Relaxed structures: P42/mnm IrO2(110) on Pmmn CuTe(001)

5 cells of IrO2(110) on 8 of CuTe(001), with [1-10] along [100]; the film is strained by +1.1% and +0.9% in the plane and −0.2% along its normal. The learned potential PET-MAD placed the film on the substrate, for up to three pairs of terminations. DFT then relaxed up to 6 Å on each side of the interface, with the rest of the substrate held and the rest of the film rigid, and the same atoms of each slab alone.

The interface (32 Cu, 40 Ir, 80 O and 32 Te atoms), relaxed in r2SCAN+rVV10:
184
Lattice="6.3897 0 0 0 15.9377 0 0 0 38.4" pbc="T T F"
Te 1.595 3.972 6.978
Te 4.79 3.972 6.978
Te 1.595 7.956 6.978
Te 4.79 7.956 6.978
Te 1.595 11.94 6.978
Te 4.79 11.94 6.978
Te 1.595 15.925 6.978
Te 4.79 15.925 6.978
Cu 1.599 1.978 8.641
Cu 4.794 1.978 8.641
Cu 1.599 5.963 8.641
Cu 4.794 5.963 8.641
Cu 1.599 9.947 8.641
Cu 4.794 9.947 8.641
Cu 1.599 13.932 8.641
Cu 4.794 13.932 8.641
Cu 0.006 3.976 9.16
Cu 3.2 3.976 9.16
Cu 0.006 7.96 9.16
Cu 3.2 7.96 9.16
Cu 0.006 11.945 9.16
Cu 3.2 11.945 9.16
Cu 0.006 15.929 9.16
Cu 3.2 15.929 9.16
Te 3.192 1.985 10.813
Te 6.387 1.985 10.813
Te 3.192 5.969 10.813
Te 6.387 5.969 10.813
Te 3.192 9.953 10.813
Te 6.387 9.953 10.813
Te 3.192 13.938 10.813
Te 6.387 13.938 10.813
Te 4.859 7.92 13.822
Te 1.623 11.982 13.848
Te 4.861 12.002 13.828
Te 1.622 7.93 13.857
Te 1.631 0.021 13.976
Te 4.772 0.018 13.998
Te 1.631 3.965 13.979
Te 4.772 3.96 13.997
Cu 4.979 9.962 15.412
Cu 5.252 1.988 15.506
Cu 5.015 5.954 15.533
Cu 1.519 9.956 15.472
Cu 1.567 13.914 15.55
Cu 5.015 13.964 15.538
Cu 1.605 1.992 15.616
Cu 1.559 6.006 15.565
Cu 3.263 8.039 15.843
Cu 3.25 11.88 15.842
Cu 3.158 4.076 16.139
Cu 0.026 7.976 16.09
Cu 0.045 11.945 16.087
Cu 3.155 15.846 16.14
Cu 0.216 4.011 16.315
Cu 0.223 15.904 16.315
Te 3.299 9.96 17.496
Te 3.435 1.992 17.593
Te 3.349 6.179 17.573
Te 3.342 13.741 17.571
Te 0.027 9.961 17.789
Te 0.034 1.989 17.949
Te 6.357 5.939 17.974
Te 6.352 13.979 17.973
O 2.477 1.991 19.593
O 2.499 5.189 19.635
O 2.499 14.731 19.636
O 2.535 8.371 19.669
O 2.535 11.549 19.668
O 4.594 0.383 20.64
O 4.594 3.599 20.639
Ir 5.839 1.991 20.696
Ir 5.829 5.2 20.735
O 4.583 6.792 20.725
O 4.583 13.128 20.726
Ir 5.829 14.72 20.735
O 0.658 0.379 20.791
Ir 2.622 0.38 20.795
O 0.658 3.604 20.791
Ir 2.622 3.602 20.795
Ir 2.61 6.79 20.835
Ir 5.812 8.378 20.839
Ir 2.604 9.96 20.846
O 4.577 9.96 20.75
Ir 5.812 11.542 20.839
Ir 2.61 13.129 20.835
O 0.652 6.801 20.866
O 0.646 9.96 20.887
O 0.651 13.119 20.866
O 2.655 1.991 21.993
O 2.64 5.173 22.014
O 2.639 8.368 22.037
O 2.639 11.552 22.038
O 2.64 14.746 22.014
O 5.738 1.991 22.691
O 5.735 5.169 22.711
O 5.737 14.75 22.711
O 5.728 8.363 22.754
O 5.728 11.557 22.754
O 1.363 0.403 23.917
O 3.809 0.401 23.947
Ir 5.777 0.402 23.915
Ir 2.591 1.991 23.934
O 1.363 3.579 23.917
O 3.809 3.581 23.947
Ir 5.777 3.579 23.915
Ir 2.589 5.171 23.945
O 1.365 6.766 23.931
Ir 5.777 6.76 23.932
O 1.366 9.96 23.938
Ir 5.777 9.96 23.945
O 1.365 13.154 23.93
Ir 5.777 13.159 23.932
Ir 2.589 14.749 23.945
O 3.805 6.766 23.958
Ir 2.589 8.362 23.957
O 3.804 9.96 23.968
Ir 2.589 11.558 23.957
O 3.805 13.154 23.958
O 5.782 1.991 25.139
O 5.782 5.178 25.139
O 5.782 8.366 25.139
O 5.782 11.553 25.139
O 5.782 14.741 25.139
O 2.586 1.991 25.891
O 2.586 5.179 25.891
O 2.586 8.366 25.891
O 2.586 11.554 25.891
O 2.586 14.741 25.891
O 0.614 0.399 27.106
Ir 2.585 0.397 27.102
O 4.556 0.399 27.111
Ir 5.78 1.994 27.105
O 0.614 3.587 27.106
Ir 2.585 3.585 27.102
O 4.556 3.586 27.111
Ir 5.78 5.181 27.105
O 0.614 6.774 27.106
Ir 2.585 6.772 27.102
O 4.556 6.774 27.111
Ir 5.78 8.369 27.105
O 0.614 9.962 27.106
Ir 2.585 9.96 27.102
O 4.556 9.961 27.111
Ir 5.78 11.556 27.105
O 0.614 13.149 27.106
Ir 2.585 13.147 27.102
O 4.556 13.149 27.111
Ir 5.78 14.744 27.105
O 2.575 1.992 28.292
O 2.575 5.179 28.292
O 2.575 8.367 28.292
O 2.575 11.554 28.292
O 2.575 14.742 28.292
O 5.782 1.995 29.046
O 5.782 5.182 29.046
O 5.782 8.37 29.046
O 5.782 11.557 29.046
O 5.782 14.745 29.046
Ir 2.587 1.995 30.207
Ir 2.587 5.183 30.207
Ir 2.587 8.37 30.207
Ir 2.587 11.558 30.207
Ir 2.587 14.745 30.207
O 1.373 0.4 30.338
O 3.8 0.401 30.327
Ir 5.783 0.402 30.291
O 1.373 3.587 30.338
O 3.8 3.588 30.327
Ir 5.783 3.589 30.291
O 1.373 6.775 30.338
O 3.8 6.776 30.327
Ir 5.783 6.777 30.291
O 1.373 9.962 30.338
O 3.8 9.963 30.327
Ir 5.783 9.964 30.291
O 1.373 13.15 30.338
O 3.8 13.151 30.327
Ir 5.783 13.152 30.291
O 5.769 1.996 31.427
O 5.769 5.184 31.427
O 5.769 8.371 31.427
O 5.769 11.559 31.427
O 5.769 14.746 31.427

The strained slab of P42/mnm IrO2(110) alone (40 Ir and 80 O atoms), relaxed in r2SCAN+rVV10:
120
Lattice="6.3897 0 0 0 15.9377 0 0 0 25.6" pbc="T T F"
O 2.61 1.991 6.892
O 2.61 5.179 6.892
O 2.61 8.366 6.892
O 2.61 11.554 6.892
O 2.61 14.741 6.892
O 0.636 0.397 8.036
Ir 2.612 0.397 8.048
O 4.587 0.397 8.036
O 0.636 3.585 8.036
Ir 2.612 3.585 8.048
O 4.587 3.584 8.036
O 0.636 6.772 8.036
Ir 2.611 6.772 8.047
O 4.587 6.772 8.036
O 0.636 9.96 8.037
Ir 2.612 9.96 8.047
O 4.587 9.96 8.036
O 0.636 13.147 8.037
Ir 2.611 13.147 8.048
O 4.587 13.147 8.036
Ir 5.807 1.991 8.129
Ir 5.807 5.178 8.129
Ir 5.807 8.366 8.129
Ir 5.807 11.554 8.129
Ir 5.807 14.741 8.129
O 2.611 1.991 9.269
O 2.611 5.179 9.269
O 2.611 8.366 9.269
O 2.611 11.553 9.269
O 2.611 14.741 9.269
O 5.8 1.99 10.033
O 5.8 5.178 10.033
O 5.8 8.365 10.033
O 5.8 11.553 10.033
O 5.8 14.74 10.033
O 1.389 0.397 11.213
O 3.83 0.397 11.216
Ir 5.805 0.396 11.225
Ir 2.61 1.991 11.212
O 1.389 3.584 11.213
O 3.83 3.585 11.216
Ir 5.805 3.584 11.225
Ir 2.61 5.178 11.213
O 1.389 6.772 11.213
O 3.83 6.772 11.216
Ir 5.805 6.771 11.225
Ir 2.61 8.366 11.213
O 1.389 9.959 11.213
O 3.83 9.96 11.215
Ir 5.805 9.959 11.225
Ir 2.61 11.553 11.213
O 1.389 13.147 11.213
O 3.83 13.147 11.216
Ir 5.805 13.146 11.225
Ir 2.61 14.741 11.213
O 5.806 1.99 12.424
O 5.806 5.177 12.424
O 5.806 8.365 12.424
O 5.806 11.552 12.424
O 5.806 14.74 12.424
O 2.61 1.99 13.176
O 2.61 5.178 13.176
O 2.61 8.365 13.176
O 2.61 11.553 13.176
O 2.61 14.74 13.176
O 0.637 0.398 14.391
Ir 2.609 0.396 14.387
O 4.58 0.398 14.396
Ir 5.804 1.993 14.39
O 0.637 3.586 14.391
Ir 2.609 3.584 14.387
O 4.58 3.585 14.396
Ir 5.804 5.18 14.39
O 0.637 6.773 14.391
Ir 2.609 6.771 14.387
O 4.58 6.773 14.396
Ir 5.804 8.368 14.39
O 0.637 9.961 14.391
Ir 2.609 9.959 14.387
O 4.58 9.96 14.396
Ir 5.804 11.555 14.39
O 0.637 13.148 14.391
Ir 2.609 13.146 14.387
O 4.58 13.148 14.396
Ir 5.804 14.743 14.39
O 2.599 1.991 15.577
O 2.599 5.178 15.577
O 2.599 8.366 15.577
O 2.599 11.553 15.577
O 2.599 14.741 15.577
O 5.806 1.994 16.331
O 5.806 5.181 16.331
O 5.806 8.369 16.331
O 5.806 11.556 16.331
O 5.806 14.744 16.331
Ir 2.611 1.994 17.492
Ir 2.611 5.182 17.492
Ir 2.611 8.369 17.492
Ir 2.611 11.557 17.492
Ir 2.611 14.744 17.492
O 1.397 0.399 17.623
O 3.824 0.4 17.612
Ir 5.806 0.401 17.576
O 1.397 3.586 17.623
O 3.824 3.587 17.612
Ir 5.806 3.588 17.576
O 1.397 6.774 17.623
O 3.824 6.775 17.612
Ir 5.806 6.776 17.576
O 1.397 9.961 17.623
O 3.824 9.962 17.612
Ir 5.806 9.964 17.576
O 1.397 13.149 17.623
O 3.824 13.15 17.612
Ir 5.806 13.151 17.576
O 5.793 1.995 18.713
O 5.793 5.183 18.713
O 5.793 8.37 18.713
O 5.793 11.558 18.713
O 5.793 14.745 18.713
